Relaxed structures from a DFT study of a neutral B atom on Ge's site in clean Ge(001)-2×1

They can include metastable forms and reference structures, such as a clean host or a free molecule. Learned potentials proposed many of the starting structures, and made any amorphous part.

A slab (BGe111H16, net moment 1 μB), relaxed in r2SCAN+rVV10 with the first 32 atoms held:
128
Lattice="11.3144 0 0 0 11.3144 0 0 0 32.5" pbc="T T F"
H 3.415 0.586 6
H 9.072 0.586 6
H 5.071 2.242 6
H 10.728 2.242 6
H 0.586 3.415 6
H 6.244 3.415 6
H 2.242 5.071 6
H 7.899 5.071 6
H 3.415 6.244 6
H 9.072 6.244 6
H 5.071 7.899 6
H 10.728 7.899 6
H 0.586 9.072 6
H 6.244 9.072 6
H 2.242 10.728 6
H 7.899 10.728 6
Ge 4.243 1.414 7
Ge 9.9 1.414 7
Ge 1.414 4.243 7
Ge 7.072 4.243 7
Ge 4.243 7.072 7
Ge 9.9 7.072 7
Ge 1.414 9.9 7
Ge 7.072 9.9 7
Ge 0 0 8.414
Ge 5.657 0 8.414
Ge 2.829 2.829 8.414
Ge 8.486 2.829 8.414
Ge 0 5.657 8.414
Ge 5.657 5.657 8.414
Ge 2.829 8.486 8.414
Ge 8.486 8.486 8.414
Ge 1.414 1.415 9.818
Ge 7.071 1.414 9.825
Ge 4.243 4.243 9.824
Ge 9.9 4.243 9.818
Ge 1.415 7.071 9.825
Ge 7.072 7.072 9.817
Ge 4.242 9.9 9.818
Ge 9.9 9.9 9.825
Ge 2.828 0 11.225
Ge 8.486 0 11.239
Ge 0 2.828 11.225
Ge 5.657 2.829 11.239
Ge 2.829 5.657 11.239
Ge 8.485 5.657 11.224
Ge 0 8.486 11.239
Ge 5.657 8.486 11.225
Ge 4.237 1.408 12.644
Ge 9.906 1.419 12.644
Ge 1.409 4.237 12.645
Ge 7.076 4.25 12.644
Ge 4.25 7.076 12.644
Ge 9.894 7.065 12.643
Ge 1.419 9.906 12.645
Ge 7.065 9.894 12.644
Ge 0.005 0.005 14.058
Ge 2.817 2.817 14.057
Ge 8.496 2.841 14.054
Ge 5.664 5.664 14.061
Ge 11.309 5.652 14.057
Ge 2.841 8.496 14.054
Ge 8.473 8.473 14.055
Ge 5.652 11.309 14.057
Ge 7.075 1.42 15.443
Ge 4.239 4.239 15.445
Ge 1.42 7.075 15.443
Ge 9.894 9.894 15.443
Ge 1.411 1.411 15.496
Ge 9.902 4.246 15.492
Ge 7.07 7.07 15.501
Ge 4.246 9.901 15.492
Ge 8.484 0.001 16.844
Ge 5.656 2.828 16.848
Ge 2.827 5.656 16.848
Ge 0.001 8.485 16.844
Ge 11.312 2.83 16.916
Ge 8.489 5.655 16.922
Ge 5.656 8.489 16.922
Ge 2.831 11.312 16.917
Ge 4.267 1.438 18.297
Ge 9.874 1.387 18.293
Ge 7.044 4.217 18.297
Ge 1.439 4.266 18.297
Ge 4.217 7.042 18.297
Ge 9.938 7.093 18.298
Ge 1.388 9.874 18.294
Ge 7.093 9.937 18.298
Ge 5.678 0.032 19.724
Ge 8.427 2.766 19.707
Ge 2.884 2.883 19.709
Ge 5.631 5.631 19.713
Ge 0.033 5.678 19.724
Ge 2.767 8.426 19.706
Ge 8.546 8.545 19.692
Ge 11.3 11.3 19.711
Ge 1.437 1.441 21.025
Ge 9.883 4.209 21.003
Ge 7.098 7.103 20.986
Ge 4.205 9.886 21.004
Ge 4.254 4.252 21.237
Ge 9.922 9.92 21.219
Ge 7.041 1.416 21.253
Ge 1.418 7.039 21.253
Ge 11.306 2.83 22.419
Ge 8.45 5.631 22.369
Ge 5.627 8.455 22.369
Ge 2.824 11.31 22.418
Ge 8.508 0.014 22.671
Ge 5.668 2.866 22.721
Ge 2.869 5.666 22.721
Ge 0.017 8.505 22.671
Ge 9.821 7.019 23.941
Ge 7.03 9.813 23.944
Ge 4.086 1.451 24.017
Ge 9.854 1.588 24.032
Ge 1.461 4.079 24.02
Ge 1.593 9.848 24.033
Ge 7.087 4.414 24.054
Ge 4.42 7.083 24.053
B 6.245 6.239 24.532
Ge 0.694 0.688 24.815
Ge 10.616 4.893 24.806
Ge 4.903 10.607 24.805
Ge 7.683 7.674 24.945
Ge 2.384 2.375 25.627
Ge 8.818 3.32 25.599
Ge 3.326 8.812 25.599

A slab (BGe111H16, net moment 1 μB), relaxed in r2SCAN+rVV10 with the first 32 atoms held:
128
Lattice="11.3144 0 0 0 11.3144 0 0 0 32.5" pbc="T T F"
H 3.415 0.586 6
H 9.072 0.586 6
H 5.071 2.242 6
H 10.728 2.242 6
H 0.586 3.415 6
H 6.244 3.415 6
H 2.242 5.071 6
H 7.899 5.071 6
H 3.415 6.244 6
H 9.072 6.244 6
H 5.071 7.899 6
H 10.728 7.899 6
H 0.586 9.072 6
H 6.244 9.072 6
H 2.242 10.728 6
H 7.899 10.728 6
Ge 4.243 1.414 7
Ge 9.9 1.414 7
Ge 1.414 4.243 7
Ge 7.072 4.243 7
Ge 4.243 7.072 7
Ge 9.9 7.072 7
Ge 1.414 9.9 7
Ge 7.072 9.9 7
Ge 0 0 8.414
Ge 5.657 0 8.414
Ge 2.829 2.829 8.414
Ge 8.486 2.829 8.414
Ge 0 5.657 8.414
Ge 5.657 5.657 8.414
Ge 2.829 8.486 8.414
Ge 8.486 8.486 8.414
Ge 1.414 1.414 9.818
Ge 7.072 1.414 9.825
Ge 4.243 4.243 9.825
Ge 9.9 4.243 9.817
Ge 1.415 7.072 9.825
Ge 7.071 7.071 9.818
Ge 4.243 9.9 9.817
Ge 9.9 9.9 9.825
Ge 2.829 0 11.225
Ge 8.486 0 11.239
Ge 0 2.829 11.225
Ge 5.657 2.829 11.239
Ge 2.829 5.657 11.239
Ge 8.486 5.657 11.224
Ge 0 8.486 11.239
Ge 5.657 8.486 11.224
Ge 4.238 1.409 12.644
Ge 9.905 1.42 12.645
Ge 1.409 4.237 12.644
Ge 7.078 4.249 12.645
Ge 4.249 7.077 12.645
Ge 9.894 7.065 12.644
Ge 1.421 9.905 12.645
Ge 7.065 9.894 12.644
Ge 0.011 0.011 14.056
Ge 2.823 2.823 14.056
Ge 8.491 2.836 14.058
Ge 11.305 5.646 14.056
Ge 5.67 5.67 14.058
Ge 2.835 8.491 14.058
Ge 8.478 8.478 14.055
Ge 5.647 11.305 14.056
Ge 7.068 1.412 15.446
Ge 4.246 4.247 15.443
Ge 1.411 7.068 15.446
Ge 9.901 9.901 15.439
Ge 1.418 1.417 15.494
Ge 9.898 4.241 15.494
Ge 7.076 7.075 15.5
Ge 4.241 9.898 15.495
Ge 5.656 2.831 16.847
Ge 2.831 5.657 16.848
Ge 11.31 8.487 16.843
Ge 8.487 11.312 16.843
Ge 2.829 -0.001 16.918
Ge 0 2.828 16.918
Ge 8.491 5.658 16.922
Ge 5.659 8.49 16.922
Ge 4.268 1.44 18.296
Ge 9.879 1.379 18.292
Ge 7.05 4.216 18.296
Ge 1.441 4.267 18.296
Ge 4.217 7.049 18.297
Ge 9.932 7.1 18.302
Ge 1.38 9.877 18.292
Ge 7.101 9.931 18.3
Ge 5.715 0.062 19.715
Ge 2.846 2.846 19.713
Ge 8.463 2.789 19.701
Ge 5.609 5.607 19.707
Ge 0.063 5.714 19.716
Ge 2.79 8.463 19.702
Ge 8.516 8.516 19.714
Ge 11.261 11.259 19.719
Ge 1.389 1.395 21.029
Ge 9.926 4.241 20.989
Ge 7.055 7.061 21.01
Ge 4.235 9.935 20.989
Ge 7.097 1.435 21.248
Ge 4.227 4.223 21.218
Ge 1.438 7.094 21.249
Ge 9.888 9.884 21.251
Ge 2.837 0.012 22.412
Ge 0.004 2.843 22.411
Ge 8.524 5.672 22.378
Ge 5.664 8.532 22.378
Ge 8.491 0.003 22.711
Ge 5.662 2.851 22.685
Ge 2.855 5.658 22.684
Ge 0.008 8.487 22.712
Ge 4.288 1.27 24.011
Ge 10.043 1.426 24.022
Ge 1.277 4.276 24.006
Ge 7.018 4.452 24.015
Ge 9.913 6.913 24.014
Ge 4.462 7.007 24.014
Ge 6.921 9.903 24.013
Ge 1.438 10.035 24.02
B 6.335 6.324 24.531
Ge 2.147 2.135 24.782
Ge 9.188 3.604 24.81
Ge 7.764 7.754 24.83
Ge 3.617 9.176 24.809
Ge 0.465 0.454 25.613
Ge 10.909 5.256 25.617
Ge 5.267 10.899 25.619

A slab (BGe111H16, net moment 1 μB), relaxed in r2SCAN+rVV10 with the first 32 atoms held:
128
Lattice="11.3144 0 0 0 11.3144 0 0 0 32.5" pbc="T T F"
H 3.415 0.586 6
H 9.072 0.586 6
H 5.071 2.242 6
H 10.728 2.242 6
H 0.586 3.415 6
H 6.244 3.415 6
H 2.242 5.071 6
H 7.899 5.071 6
H 3.415 6.244 6
H 9.072 6.244 6
H 5.071 7.899 6
H 10.728 7.899 6
H 0.586 9.072 6
H 6.244 9.072 6
H 2.242 10.728 6
H 7.899 10.728 6
Ge 4.243 1.414 7
Ge 9.9 1.414 7
Ge 1.414 4.243 7
Ge 7.072 4.243 7
Ge 4.243 7.072 7
Ge 9.9 7.072 7
Ge 1.414 9.9 7
Ge 7.072 9.9 7
Ge 0 0 8.414
Ge 5.657 0 8.414
Ge 2.829 2.829 8.414
Ge 8.486 2.829 8.414
Ge 0 5.657 8.414
Ge 5.657 5.657 8.414
Ge 2.829 8.486 8.414
Ge 8.486 8.486 8.414
Ge 1.415 1.414 9.818
Ge 7.072 1.415 9.825
Ge 4.243 4.243 9.825
Ge 9.9 4.243 9.818
Ge 1.414 7.072 9.825
Ge 7.072 7.071 9.818
Ge 4.242 9.9 9.818
Ge 9.901 9.9 9.824
Ge 2.829 0 11.227
Ge 8.486 -0.001 11.237
Ge 0 2.828 11.224
Ge 5.659 2.83 11.24
Ge 2.829 5.657 11.237
Ge 8.485 5.656 11.227
Ge 0 8.487 11.239
Ge 5.657 8.485 11.224
Ge 4.239 1.411 12.644
Ge 9.906 1.419 12.643
Ge 1.409 4.237 12.642
Ge 4.249 7.076 12.643
Ge 9.894 7.066 12.643
Ge 1.419 9.907 12.647
Ge 7.066 9.894 12.641
Ge 7.077 4.248 12.651
Ge 0.004 0.008 14.059
Ge 2.819 2.821 14.056
Ge 8.498 2.834 14.06
Ge 5.661 5.666 14.062
Ge 11.308 5.65 14.053
Ge 2.841 8.495 14.056
Ge 8.474 8.476 14.054
Ge 5.654 11.309 14.055
Ge 1.418 7.071 15.44
Ge 9.893 9.897 15.444
Ge 1.414 1.416 15.493
Ge 7.076 1.41 15.451
Ge 4.238 4.24 15.451
Ge 9.905 4.244 15.492
Ge 7.066 7.076 15.497
Ge 4.248 9.906 15.491
Ge 5.655 2.822 16.848
Ge -0.001 8.483 16.837
Ge 2.83 0.001 16.913
Ge 0.01 2.837 16.919
Ge 2.826 5.66 16.854
Ge 8.48 5.653 16.909
Ge 5.659 8.499 16.924
Ge 8.487 11.307 16.861
Ge 4.265 1.437 18.3
Ge 9.886 1.395 18.291
Ge 7.041 4.216 18.292
Ge 1.445 4.273 18.313
Ge 4.212 7.063 18.293
Ge 9.923 7.091 18.278
Ge 1.389 9.871 18.281
Ge 7.09 9.932 18.326
Ge 5.673 0.044 19.745
Ge 8.43 2.767 19.701
Ge 2.895 2.884 19.726
Ge 5.609 5.625 19.695
Ge 0.017 5.695 19.711
Ge 2.768 8.444 19.713
Ge 8.542 8.51 19.709
Ge 11.303 11.287 19.695
Ge 1.454 1.41 21.012
Ge 9.876 4.222 20.997
Ge 7.071 7.063 21.001
Ge 4.217 9.881 21.033
Ge 1.39 7.066 21.232
Ge 9.924 9.911 21.199
Ge 7.035 1.454 21.261
Ge 4.277 4.258 21.254
Ge 2.892 0.054 22.449
Ge 0.018 2.835 22.369
Ge 8.464 5.61 22.439
Ge 5.645 8.457 22.393
Ge 8.45 11.27 22.626
Ge 2.812 5.658 22.676
Ge 0.004 8.518 22.679
Ge 5.824 3.031 22.765
B 7.124 4.378 23.781
Ge 9.879 1.476 23.945
Ge 4.18 1.567 24.026
Ge 1.377 4.109 23.984
Ge 9.725 7.133 23.976
Ge 4.256 7.158 24.006
Ge 7.062 9.728 23.98
Ge 1.593 9.894 24.025
Ge 8.9 3.662 24.534
Ge 6.438 6.167 24.586
Ge 0.764 0.754 24.815
Ge 4.967 10.686 24.768
Ge 10.748 5.193 25.061
Ge 7.968 7.958 25.547
Ge 2.413 2.482 25.594
Ge 3.339 8.931 25.6

A slab (BGe111H16, net moment 1 μB), relaxed in r2SCAN+rVV10 with the first 32 atoms held:
128
Lattice="11.3144 0 0 0 11.3144 0 0 0 32.5" pbc="T T F"
H 3.415 0.586 6
H 9.072 0.586 6
H 5.071 2.242 6
H 10.728 2.242 6
H 0.586 3.415 6
H 6.244 3.415 6
H 2.242 5.071 6
H 7.899 5.071 6
H 3.415 6.244 6
H 9.072 6.244 6
H 5.071 7.899 6
H 10.728 7.899 6
H 0.586 9.072 6
H 6.244 9.072 6
H 2.242 10.728 6
H 7.899 10.728 6
Ge 4.243 1.414 7
Ge 9.9 1.414 7
Ge 1.414 4.243 7
Ge 7.072 4.243 7
Ge 4.243 7.072 7
Ge 9.9 7.072 7
Ge 1.414 9.9 7
Ge 7.072 9.9 7
Ge 0 0 8.414
Ge 5.657 0 8.414
Ge 2.829 2.829 8.414
Ge 8.486 2.829 8.414
Ge 0 5.657 8.414
Ge 5.657 5.657 8.414
Ge 2.829 8.486 8.414
Ge 8.486 8.486 8.414
Ge 1.414 1.414 9.818
Ge 7.072 1.415 9.824
Ge 4.244 4.243 9.825
Ge 9.899 4.243 9.818
Ge 1.415 7.072 9.824
Ge 7.071 7.071 9.818
Ge 4.242 9.901 9.818
Ge 9.901 9.899 9.825
Ge 2.829 0.001 11.227
Ge 8.486 0 11.237
Ge 5.659 2.83 11.24
Ge 11.313 2.829 11.224
Ge 2.828 5.657 11.237
Ge 8.485 5.656 11.227
Ge 0.001 8.486 11.239
Ge 5.656 8.486 11.224
Ge 4.24 1.411 12.645
Ge 9.905 1.419 12.643
Ge 1.409 4.237 12.641
Ge 4.247 7.077 12.643
Ge 9.895 7.066 12.643
Ge 1.421 9.904 12.647
Ge 7.065 9.894 12.642
Ge 7.079 4.247 12.65
Ge 0.011 0.013 14.055
Ge 2.824 2.827 14.055
Ge 8.494 2.83 14.064
Ge 11.303 5.644 14.054
Ge 5.665 5.67 14.058
Ge 2.835 8.489 14.061
Ge 8.479 8.481 14.053
Ge 5.649 11.304 14.056
Ge 4.241 4.251 15.448
Ge 1.407 7.065 15.445
Ge 9.899 9.907 15.441
Ge 1.421 1.418 15.49
Ge 7.067 1.408 15.453
Ge 9.905 4.235 15.497
Ge 7.076 7.076 15.492
Ge 4.245 9.897 15.493
Ge 5.649 2.83 16.848
Ge 11.305 8.486 16.839
Ge 2.83 0.001 16.912
Ge 0.016 2.828 16.924
Ge 8.482 5.649 16.909
Ge 2.822 5.661 16.858
Ge 5.668 8.493 16.919
Ge 8.489 11.313 16.858
Ge 4.266 1.437 18.298
Ge 9.891 1.386 18.298
Ge 7.046 4.212 18.293
Ge 1.453 4.26 18.32
Ge 4.225 7.055 18.29
Ge 9.92 7.089 18.282
Ge 1.385 9.874 18.279
Ge 7.104 9.924 18.316
Ge 5.72 0.074 19.719
Ge 2.87 2.842 19.746
Ge 8.467 2.799 19.703
Ge 5.592 5.596 19.702
Ge 0.038 5.711 19.705
Ge 2.808 8.48 19.693
Ge 8.513 8.485 19.72
Ge 11.27 11.248 19.713
Ge 1.375 1.401 21.031
Ge 9.885 4.285 21.012
Ge 7.025 7.044 21.014
Ge 4.23 9.967 21.001
Ge 7.097 1.453 21.247
Ge 1.442 7.089 21.193
Ge 9.894 9.859 21.228
Ge 4.285 4.193 21.264
Ge 2.862 0.075 22.443
Ge 11.262 2.834 22.392
Ge 5.622 8.511 22.368
Ge 8.369 5.615 22.478
Ge 2.787 5.605 22.631
Ge 0.046 8.478 22.67
Ge 8.498 11.297 22.663
Ge 5.864 2.981 22.77
B 7.214 4.276 23.782
Ge 4.329 7.017 23.936
Ge 4.408 1.328 24.029
Ge 10.004 1.4 24.01
Ge 1.251 4.208 23.983
Ge 10.028 6.843 23.98
Ge 6.921 9.892 23.966
Ge 1.441 10.048 24.013
Ge 8.977 3.547 24.62
Ge 6.401 5.951 24.734
Ge 7.961 7.815 24.744
Ge 2.212 2.109 24.763
Ge 3.587 9.182 24.841
Ge 0.463 0.471 25.598
Ge 10.797 5.086 25.579
Ge 5.301 10.876 25.623

A slab (BGe111H16), relaxed in r2SCAN+rVV10 with the first 32 atoms held:
128
Lattice="11.3144 0 0 0 11.3144 0 0 0 32.5" pbc="T T F"
H 3.415 0.586 6
H 9.072 0.586 6
H 5.071 2.242 6
H 10.728 2.242 6
H 0.586 3.415 6
H 6.244 3.415 6
H 2.242 5.071 6
H 7.899 5.071 6
H 3.415 6.244 6
H 9.072 6.244 6
H 5.071 7.899 6
H 10.728 7.899 6
H 0.586 9.072 6
H 6.244 9.072 6
H 2.242 10.728 6
H 7.899 10.728 6
Ge 4.243 1.414 7
Ge 9.9 1.414 7
Ge 1.414 4.243 7
Ge 7.072 4.243 7
Ge 4.243 7.072 7
Ge 9.9 7.072 7
Ge 1.414 9.9 7
Ge 7.072 9.9 7
Ge 0 0 8.414
Ge 5.657 0 8.414
Ge 2.829 2.829 8.414
Ge 8.486 2.829 8.414
Ge 0 5.657 8.414
Ge 5.657 5.657 8.414
Ge 2.829 8.486 8.414
Ge 8.486 8.486 8.414
Ge 1.415 1.414 9.816
Ge 7.07 1.416 9.825
Ge 4.244 4.242 9.825
Ge 9.9 4.243 9.816
Ge 1.414 7.072 9.824
Ge 7.072 7.072 9.816
Ge 4.242 9.9 9.816
Ge 9.9 9.9 9.824
Ge 2.828 -0.001 11.228
Ge 8.485 0.001 11.24
Ge 0 2.829 11.226
Ge 5.657 2.829 11.248
Ge 2.829 5.657 11.24
Ge 8.486 5.658 11.228
Ge 0 8.486 11.244
Ge 5.657 8.486 11.226
Ge 9.906 1.42 12.642
Ge 1.408 4.237 12.642
Ge 4.25 7.076 12.643
Ge 9.894 7.065 12.647
Ge 1.42 9.907 12.647
Ge 7.065 9.896 12.643
Ge 4.235 1.405 12.65
Ge 7.079 4.253 12.65
Ge 0.004 0.009 14.064
Ge 2.812 2.816 14.065
Ge 8.502 2.841 14.065
Ge 11.31 5.649 14.064
Ge 5.662 5.668 14.069
Ge 2.843 8.496 14.062
Ge 8.471 8.476 14.062
Ge 5.652 11.304 14.069
Ge 7.075 1.422 15.445
Ge 4.239 4.236 15.445
Ge 1.422 7.072 15.444
Ge 9.892 9.9 15.444
Ge 1.403 1.414 15.504
Ge 9.911 4.243 15.504
Ge 7.066 7.078 15.505
Ge 4.248 9.893 15.505
Ge 0 8.486 16.845
Ge 2.831 0.002 16.924
Ge 8.483 0.005 16.857
Ge 5.657 2.829 16.86
Ge 2.831 5.653 16.857
Ge 8.484 5.655 16.924
Ge 0 2.829 16.957
Ge 5.657 8.486 16.96
Ge 4.268 1.437 18.301
Ge 9.851 1.393 18.322
Ge 7.047 4.22 18.302
Ge 1.464 4.264 18.322
Ge 4.225 7.013 18.321
Ge 9.927 7.097 18.286
Ge 1.388 9.875 18.286
Ge 7.09 9.958 18.321
Ge 0.013 5.675 19.718
Ge 2.763 8.416 19.704
Ge 8.552 8.556 19.704
Ge 11.301 11.297 19.717
Ge 5.683 0.065 19.77
Ge 8.368 2.747 19.756
Ge 2.947 2.91 19.756
Ge 5.631 5.592 19.77
Ge 1.46 1.449 20.984
Ge 9.852 4.21 20.985
Ge 7.103 7.104 20.984
Ge 4.209 9.87 20.984
Ge 1.405 7.03 21.225
Ge 9.911 9.941 21.225
Ge 6.888 1.544 21.371
Ge 4.427 4.111 21.372
Ge 2.877 0.041 22.4
Ge -0.001 2.83 22.382
Ge 8.435 5.62 22.401
Ge 5.656 8.487 22.392
B 5.658 2.828 22.601
Ge 8.444 0.03 22.665
Ge 2.872 5.625 22.665
Ge 0.001 8.485 22.687
Ge 4.297 1.624 23.767
Ge 7.02 4.029 23.768
Ge 9.885 1.553 23.978
Ge 1.434 4.101 23.979
Ge 9.723 7.073 23.992
Ge 4.211 7.231 23.986
Ge 7.108 9.737 23.988
Ge 1.596 9.895 23.992
Ge 6.323 6.217 24.684
Ge 4.996 10.75 24.683
Ge 0.767 0.743 24.753
Ge 10.552 4.911 24.752
Ge 2.537 2.405 25.474
Ge 8.781 3.248 25.474
Ge 7.972 7.95 25.587
Ge 3.347 9.018 25.586

A slab (BGe111H16), relaxed in r2SCAN+rVV10 with the first 32 atoms held:
128
Lattice="11.3144 0 0 0 11.3144 0 0 0 32.5" pbc="T T F"
H 3.415 0.586 6
H 9.072 0.586 6
H 5.071 2.242 6
H 10.728 2.242 6
H 0.586 3.415 6
H 6.244 3.415 6
H 2.242 5.071 6
H 7.899 5.071 6
H 3.415 6.244 6
H 9.072 6.244 6
H 5.071 7.899 6
H 10.728 7.899 6
H 0.586 9.072 6
H 6.244 9.072 6
H 2.242 10.728 6
H 7.899 10.728 6
Ge 4.243 1.414 7
Ge 9.9 1.414 7
Ge 1.414 4.243 7
Ge 7.072 4.243 7
Ge 4.243 7.072 7
Ge 9.9 7.072 7
Ge 1.414 9.9 7
Ge 7.072 9.9 7
Ge 0 0 8.414
Ge 5.657 0 8.414
Ge 2.829 2.829 8.414
Ge 8.486 2.829 8.414
Ge 0 5.657 8.414
Ge 5.657 5.657 8.414
Ge 2.829 8.486 8.414
Ge 8.486 8.486 8.414
Ge 1.414 1.414 9.816
Ge 7.07 1.416 9.825
Ge 4.244 4.242 9.825
Ge 9.9 4.243 9.816
Ge 1.414 7.072 9.824
Ge 7.072 7.071 9.816
Ge 4.243 9.901 9.816
Ge 9.9 9.9 9.824
Ge 2.828 0 11.228
Ge 8.485 0.001 11.24
Ge 0 2.829 11.226
Ge 5.657 2.829 11.248
Ge 2.829 5.657 11.24
Ge 8.486 5.657 11.228
Ge 0 8.486 11.244
Ge 5.657 8.486 11.226
Ge 9.905 1.421 12.643
Ge 1.41 4.236 12.643
Ge 4.249 7.077 12.642
Ge 9.894 7.066 12.647
Ge 1.421 9.906 12.647
Ge 7.065 9.894 12.642
Ge 4.233 1.406 12.65
Ge 7.081 4.251 12.65
Ge 0.01 0.014 14.062
Ge 2.818 2.823 14.069
Ge 8.497 2.834 14.069
Ge 11.305 5.643 14.062
Ge 5.669 5.673 14.065
Ge 2.837 8.49 14.064
Ge 8.477 8.482 14.064
Ge 5.645 11.298 14.065
Ge 7.064 1.411 15.445
Ge 4.25 4.246 15.445
Ge 1.414 7.064 15.444
Ge 9.901 9.908 15.444
Ge 1.408 1.42 15.505
Ge 9.907 4.238 15.505
Ge 7.072 7.083 15.504
Ge 4.243 9.889 15.504
Ge 0 8.486 16.845
Ge 2.831 0.002 16.924
Ge 8.481 0.002 16.857
Ge 5.657 2.829 16.859
Ge 2.833 5.655 16.857
Ge 8.484 5.655 16.924
Ge 0 2.829 16.96
Ge 5.657 8.486 16.957
Ge 4.266 1.439 18.301
Ge 9.842 1.396 18.321
Ge 7.049 4.218 18.302
Ge 1.472 4.261 18.321
Ge 4.222 7.022 18.322
Ge 9.925 7.098 18.286
Ge 1.389 9.873 18.286
Ge 7.093 9.949 18.322
Ge 0.07 5.724 19.704
Ge 2.811 8.473 19.717
Ge 8.503 8.499 19.717
Ge 11.244 11.248 19.704
Ge 5.739 0.118 19.756
Ge 8.421 2.803 19.77
Ge 2.894 2.854 19.77
Ge 5.576 5.54 19.756
Ge 1.383 1.381 20.984
Ge 9.931 4.276 20.984
Ge 7.038 7.025 20.985
Ge 4.277 9.947 20.985
Ge 1.456 7.082 21.225
Ge 9.859 9.89 21.225
Ge 6.941 1.598 21.371
Ge 4.374 4.059 21.371
Ge 2.867 0.05 22.401
Ge 0 2.829 22.392
Ge 8.447 5.608 22.401
Ge 5.657 8.486 22.381
B 5.657 2.829 22.6
Ge 8.455 0.043 22.665
Ge 2.86 5.614 22.665
Ge 0 8.486 22.687
Ge 4.455 1.467 23.767
Ge 6.86 4.19 23.768
Ge 10.062 1.38 23.987
Ge 1.253 4.277 23.986
Ge 9.904 6.892 23.991
Ge 4.383 7.054 23.978
Ge 6.932 9.917 23.978
Ge 1.411 10.079 23.991
Ge 2.267 2.164 24.684
Ge 9.048 3.492 24.685
Ge 7.742 7.721 24.752
Ge 3.573 9.251 24.752
Ge 6.078 5.95 25.474
Ge 5.236 11.021 25.474
Ge 0.534 0.515 25.586
Ge 10.781 5.141 25.587

A slab (BGe111H16), relaxed in r2SCAN+rVV10 with the first 32 atoms held:
128
Lattice="11.3144 0 0 0 11.3144 0 0 0 32.5" pbc="T T F"
H 3.415 0.586 6
H 9.072 0.586 6
H 5.071 2.242 6
H 10.728 2.242 6
H 0.586 3.415 6
H 6.244 3.415 6
H 2.242 5.071 6
H 7.899 5.071 6
H 3.415 6.244 6
H 9.072 6.244 6
H 5.071 7.899 6
H 10.728 7.899 6
H 0.586 9.072 6
H 6.244 9.072 6
H 2.242 10.728 6
H 7.899 10.728 6
Ge 4.243 1.414 7
Ge 9.9 1.414 7
Ge 1.414 4.243 7
Ge 7.072 4.243 7
Ge 4.243 7.072 7
Ge 9.9 7.072 7
Ge 1.414 9.9 7
Ge 7.072 9.9 7
Ge 0 0 8.414
Ge 5.657 0 8.414
Ge 2.829 2.829 8.414
Ge 8.486 2.829 8.414
Ge 0 5.657 8.414
Ge 5.657 5.657 8.414
Ge 2.829 8.486 8.414
Ge 8.486 8.486 8.414
Ge 1.414 1.415 9.818
Ge 7.071 1.414 9.823
Ge 4.243 4.243 9.823
Ge 9.899 4.244 9.818
Ge 1.414 7.071 9.823
Ge 7.073 7.07 9.818
Ge 4.243 9.9 9.818
Ge 9.9 9.9 9.823
Ge 2.829 0 11.23
Ge 8.486 0 11.24
Ge 5.657 2.828 11.239
Ge 11.313 2.83 11.229
Ge 2.829 5.657 11.24
Ge 8.486 5.657 11.235
Ge 0 8.486 11.239
Ge 5.658 8.485 11.229
Ge 4.24 1.41 12.645
Ge 9.903 1.42 12.645
Ge 1.409 4.24 12.645
Ge 7.073 4.244 12.648
Ge 4.248 7.074 12.645
Ge 9.898 7.07 12.648
Ge 1.418 9.905 12.645
Ge 7.068 9.895 12.645
Ge 0.003 0.006 14.063
Ge 2.818 2.82 14.062
Ge 8.493 2.834 14.068
Ge 5.659 5.659 14.067
Ge 11.312 5.655 14.068
Ge 2.839 8.494 14.062
Ge 8.479 8.481 14.068
Ge 5.654 11.308 14.063
Ge 1.411 1.413 15.491
Ge 7.076 1.408 15.46
Ge 4.233 4.238 15.457
Ge 9.899 4.249 15.491
Ge 1.424 7.077 15.457
Ge 7.073 7.065 15.491
Ge 4.246 9.902 15.491
Ge 9.896 9.907 15.46
Ge 2.829 0 16.92
Ge 8.486 0 16.891
Ge 5.655 2.823 16.864
Ge 11.311 2.831 16.917
Ge 2.828 5.657 16.88
Ge 8.486 5.657 16.929
Ge 0.002 8.492 16.864
Ge 5.661 8.483 16.917
Ge 4.261 1.43 18.306
Ge 9.874 1.421 18.317
Ge 7.044 4.214 18.301
Ge 1.411 4.273 18.308
Ge 4.246 7.042 18.308
Ge 9.928 7.1 18.301
Ge 1.396 9.884 18.306
Ge 7.097 9.894 18.317
Ge 11.299 0.001 19.724
Ge 2.873 2.893 19.713
Ge 5.681 5.657 19.748
Ge 11.291 5.658 19.748
Ge 2.784 8.421 19.713
Ge 5.673 11.313 19.724
Ge 8.45 2.821 19.755
Ge 8.521 8.493 19.755
Ge 1.415 1.482 21.035
Ge 4.241 9.833 21.035
Ge 9.707 4.403 21.132
Ge 7.264 6.912 21.133
Ge 7.05 1.395 21.203
Ge 4.271 4.266 21.205
Ge 1.386 7.048 21.205
Ge 9.922 9.919 21.203
B 8.486 5.658 22.289
Ge 2.828 0.001 22.409
Ge 11.235 2.905 22.403
Ge 5.735 8.41 22.403
Ge 8.486 0 22.676
Ge 5.712 2.876 22.665
Ge 2.829 5.657 22.679
Ge 11.26 8.437 22.665
Ge 7.393 4.42 23.664
Ge 9.579 6.893 23.664
Ge 4.144 1.443 23.985
Ge 9.832 1.6 24
Ge 1.47 4.076 24.023
Ge 4.189 7.237 24.023
Ge 7.141 9.712 24.001
Ge 1.514 9.87 23.985
Ge 10.598 4.898 24.72
Ge 6.375 6.414 24.72
Ge 0.673 0.722 24.776
Ge 4.986 10.59 24.776
Ge 8.8 3.348 25.511
Ge 8.173 7.965 25.511
Ge 2.416 2.357 25.607
Ge 3.243 8.956 25.607
